Relaxed structures from a DFT study of these cases:
- the sublimation Al2(C6H9F3NO)2(Me)4(s) → Al2(C6H9F3NO)2(Me)4(g) (C6H9F3NO has SMILES CC(C)(C)N=C([O-])C(F)(F)F); molecular crystal, 2 formula units per primitive cell, an ordered model of a disordered crystal
- the sublimation 1/2 Al2(C6H9F3NO)2(Me)4(s) → AlC8F3H15NO(g) (C6H9F3NO has SMILES CC(C)(C)N=C([O-])C(F)(F)F); molecular crystal, 2 formula units per primitive cell, an ordered model of a disordered crystal
- solid Al2(C6H9F3NO)2(Me)4 (C6H9F3NO has SMILES CC(C)(C)N=C([O-])C(F)(F)F); molecular crystal, 2 formula units per primitive cell, an ordered model of a disordered crystal
- gaseous Al2(C6H9F3NO)2(Me)4 (C6H9F3NO has SMILES CC(C)(C)N=C([O-])C(F)(F)F); 2 formula units per primitive cell, an ordered model of a disordered crystal
- gaseous AlC8F3H15NO, the monomer of Al2(C6H9F3NO)2(Me)4 (C6H9F3NO has SMILES CC(C)(C)N=C([O-])C(F)(F)F); 2 formula units per primitive cell, an ordered model of a disordered crystal

They can include metastable forms, forms that only their symmetry keeps from distorting, and reference structures, such as a clean host or a free molecule. Many lattices were held, and may come from another functional.

The crystal (AlC8F3H15NO), relaxed in rev-vdW-DF2 with the lattice free:
{"group": "P2_1/c", "cell": {"a": 6.508, "b": 15.325, "c": 11.969, "beta": 113.61}, "sites": [["Al", "4e", 0.1981, 0.5495, 0.1113], ["C", "4e", 0.1007, 0.5899, 0.2387], ["C", "4e", 0.1983, 0.6125, 0.7135], ["C", "4e", 0.2375, 0.2098, 0.608], ["C", "4e", 0.2614, 0.1104, 0.6241], ["C", "4e", 0.3312, 0.0051, 0.1129], ["C", "4e", 0.3943, 0.5819, 0.6824], ["C", "4e", 0.4014, 0.6103, 0.0521], ["C", "4e", 0.4497, 0.6492, 0.6036], ["F", "4e", 0.1193, 0.2419, 0.6711], ["F", "4e", 0.1228, 0.231, 0.4888], ["F", "4e", 0.4366, 0.2475, 0.1476], ["H", "4e", 0.0459, 0.6174, 0.6286], ["H", "4e", 0.0767, 0.11, 0.2993], ["H", "4e", 0.1231, 0.5404, 0.3095], ["H", "4e", 0.1669, 0.5653, 0.7741], ["H", "4e", 0.1876, 0.5048, 0.5253], ["H", "4e", 0.2001, 0.6474, 0.2855], ["H", "4e", 0.2301, 0.6768, 0.7577], ["H", "4e", 0.2847, 0.0543, 0.1659], ["H", "4e", 0.3066, 0.6549, 0.5146], ["H", "4e", 0.3233, 0.6691, 0.999], ["H", "4e", 0.4026, 0.1285, 0.9129], ["H", "4e", 0.4421, 0.1308, 0.3721], ["H", "4e", 0.4494, 0.5678, 0.9923], ["H", "4e", 0.4723, 0.0306, 0.0943], ["H", "4e", 0.4822, 0.7143, 0.6453], ["N", "4e", 0.4066, 0.0621, 0.7051], ["O", "4e", 0.0946, 0.0657, 0.5415]]}

A free molecule (2 Al, 16 C, 6 F, 30 H, 2 N and 2 O atoms), relaxed in rev-vdW-DF2:
58
pbc="F F F"
H -4.234 2.2 1.16
H -4.74 2.427 2.857
H -4.021 0.878 2.339
H -1.661 4.509 2.692
H -3.424 4.479 2.865
H -2.695 4.256 1.256
H -2.287 1.081 4.179
H -3.027 2.624 4.685
H -1.282 2.55 4.321
H 4.234 -2.2 -1.16
H 4.74 -2.427 -2.857
H 4.021 -0.878 -2.339
H 1.661 -4.509 -2.692
H 3.424 -4.479 -2.865
H 2.695 -4.256 -1.256
H 2.287 -1.081 -4.179
H 3.027 -2.624 -4.685
H 1.282 -2.55 -4.321
H -1.791 -2.425 1.558
H -2.631 -1.228 2.562
H -0.864 -1.358 2.63
H -2.71 -0.279 -1.799
H -2.49 1.428 -1.363
H -3.8 0.487 -0.629
H 1.791 2.425 -1.558
H 2.631 1.228 -2.562
H 0.864 1.358 -2.63
H 2.71 0.279 1.799
H 2.49 -1.428 1.363
H 3.8 -0.487 0.629
F 0.477 3.542 2.942
F 1.8 2.838 1.348
F 0.184 4.242 0.872
F -0.477 -3.542 -2.942
F -1.8 -2.838 -1.348
F -0.184 -4.242 -0.872
C -0.43 1.986 1.347
C 0.43 -1.986 -1.347
N -1.645 1.774 1.699
N 1.645 -1.774 -1.699
O 0.076 1.037 0.571
O -0.076 -1.037 -0.571
C 0.516 3.161 1.634
C -0.516 -3.161 -1.634
C -3.982 1.969 2.206
C -2.576 4.029 2.327
C -2.27 2.17 4.028
C 3.982 -1.969 -2.206
C 2.576 -4.029 -2.327
C 2.27 -2.17 -4.028
C -2.589 2.512 2.562
C 2.589 -2.512 -2.562
C -1.732 -1.395 1.946
C -2.749 0.433 -0.959
C 1.732 1.395 -1.946
C 2.749 -0.433 0.959
Al -1.536 -0.074 0.503
Al 1.536 0.074 -0.503

A free molecule (2 Al, 16 C, 6 F, 30 H, 2 N and 2 O atoms), relaxed in rev-vdW-DF2:
58
pbc="F F F"
H -4.281 2.184 1.46
H -4.611 2.075 3.212
H -3.932 0.673 2.341
H -2.768 4.239 1.801
H -1.59 4.243 3.146
H -3.324 4.123 3.488
H -2.014 0.577 3.997
H -2.713 1.973 4.862
H -1.016 2.024 4.313
H 4.17 -1.207 -1.594
H 4.711 -2.298 -2.899
H 3.699 -0.878 -3.283
H 2.019 -4.276 -1.171
H 3.734 -4.264 -1.666
H 3.177 -3.185 -0.357
H 1.929 -2.358 -4.426
H 3.116 -3.654 -4.142
H 1.431 -3.886 -3.644
H -0.69 -1.279 2.145
H -1.511 -2.355 0.996
H -2.458 -1.379 2.131
H -2.886 1.724 -1.388
H -4.037 0.64 -0.586
H -3.072 0.053 -1.954
H 1.896 2.585 -1.727
H 3.114 1.431 -2.304
H 1.484 1.421 -3
H 2.381 0.402 1.729
H 1.814 -1.242 1.372
H 3.381 -0.692 0.759
F 0.585 3.31 2.967
F 1.712 3.003 1.117
F 0.026 4.402 1.135
F -0.821 -2.618 -3.625
F -1.905 -2.57 -1.721
F -0.276 -4.003 -1.999
C -0.485 2.072 1.206
C 0.314 -1.687 -1.743
N -1.648 1.75 1.643
N 1.594 -1.628 -1.813
O -0.06 1.314 0.202
O -0.24 -0.641 -1.141
C 0.468 3.205 1.613
C -0.679 -2.731 -2.274
C -3.919 1.77 2.413
C -2.533 3.813 2.788
C -2.025 1.675 4.056
C 3.876 -1.675 -2.546
C 2.899 -3.635 -1.322
C 2.236 -3.145 -3.721
C -2.503 2.28 2.724
C 2.618 -2.538 -2.364
C -1.568 -1.366 1.48
C -3.038 0.683 -1.051
C 2.045 1.544 -2.058
C 2.342 -0.371 0.944
Al -1.62 0.116 0.182
Al 1.454 0.255 -0.701

A free molecule (1 Al, 8 C, 3 F, 15 H, 1 N and 1 O atoms), relaxed in rev-vdW-DF2:
29
pbc="F F F"
H -1.387 -1.845 0.68
H -0.517 -2.112 2.215
H 0.37 -2.176 0.672
H -1.12 1.572 2.287
H -1.466 0.002 3.034
H -2.247 0.436 1.493
H 1.997 -0.446 1.512
H 1.122 -0.386 3.065
H 1.421 1.117 2.154
H 2.418 -1.107 -3.193
H 2.292 -2.071 -1.717
H 2.865 -0.391 -1.632
H -1.26 -1.346 -3.734
H -2.222 -0.825 -2.337
H -1.364 -2.382 -2.304
F 0.382 3.029 1.147
F 0.123 3.851 -0.863
F -1.613 3.052 0.21
O 0.139 1.465 -1.944
C -0.041 1.481 -0.653
N -0.024 0.307 -0.074
C -0.283 2.869 -0.035
C -0.442 -1.664 1.213
C -1.315 0.514 2.071
C 1.18 0.051 2.056
C -0.156 -0.158 1.324
C 2.14 -1.058 -2.127
C -1.288 -1.331 -2.632
Al 0.294 -0.45 -1.886
